Relaxed point defects in ThK2Cu2S4 (C2/m)

Each is one defect in a periodic cell, named by the atoms that it adds and removes. Nearby atoms may have rearranged, and its site needn't be the most stable one. Unless it was free, the lattice is the bulk crystal's, which may come from another functional.

One S vacancy (Cu16K16S31Th8), relaxed in r2SCAN:
71
Lattice="2.6128 8.0254 -7.1533 2.6128 -8.0254 -7.1533 -6.6963 0 -21.427" pbc="T T T"
K -1.032 0.001 -31.609
S -3.137 -2.011 -30.269
S -3.137 2.012 -30.269
Cu -1.417 -2.016 -28.657
Cu -1.417 2.017 -28.657
Th -4.041 -4.014 -28.541
Cu 0.515 0.001 -28.507
Th -4.041 4.015 -28.541
S -1.587 0.001 -27.36
S -1.588 -3.959 -27.308
S -1.588 3.96 -27.308
K 0.054 -1.995 -25.474
K 0.054 1.996 -25.474
K -3.494 0.001 -24.627
K -3.557 -3.98 -24.496
K -3.557 3.981 -24.496
S -5.749 -1.994 -23.113
S 1.527 0.001 -23.137
S -5.749 1.995 -23.113
S -1.932 -6.027 -22.681
S -1.932 6.028 -22.681
S -1.934 -2.032 -22.637
S -1.934 2.033 -22.637
Cu -4.063 -1.25 -21.697
Cu -4.063 1.251 -21.697
Th 0.561 -2.011 -21.445
Th 0.561 2.013 -21.445
Cu -2.128 -4.006 -21.324
Cu -2.067 0.001 -21.279
Cu -2.128 4.008 -21.324
S -0.385 -4.022 -19.738
S -0.396 0.001 -19.725
S -0.385 4.024 -19.738
K -2.6 -2.013 -18.41
K -2.6 2.014 -18.41
K 1.076 -2.029 -17.407
K 1.076 2.03 -17.407
S -1.077 -4.011 -15.99
S -1.095 0.001 -15.999
S -1.077 4.012 -15.99
S 2.671 0.001 -15.562
Cu 0.634 -4.017 -14.38
Cu 0.595 0.001 -14.365
Th 5.102 0.001 -14.364
Cu 0.634 4.018 -14.38
Th -2.055 -2.006 -14.299
Th -2.055 2.007 -14.299
Cu 2.54 -2.023 -14.198
Cu 2.54 2.024 -14.198
S 0.45 -6.015 -13.056
S 0.451 -2.002 -13.057
S 0.451 2.004 -13.057
S 0.45 6.016 -13.056
S 4.287 -1.977 -12.591
S -3 0.001 -12.592
S 4.287 1.979 -12.591
K 2.085 -4.013 -11.183
K 2.06 0.001 -11.181
K 2.085 4.014 -11.183
K -1.519 -2.007 -10.236
K -1.519 2.008 -10.236
S 0.142 -4.02 -8.362
S 0.111 0.001 -8.372
S 0.142 4.021 -8.362
Cu -1.993 0.001 -7.219
Cu -0.056 -2.014 -7.052
Th 2.604 0.001 -7.145
Cu -0.056 2.015 -7.052
S 1.649 -2.007 -5.439
S 1.649 2.008 -5.439
K -0.525 0.001 -4.066
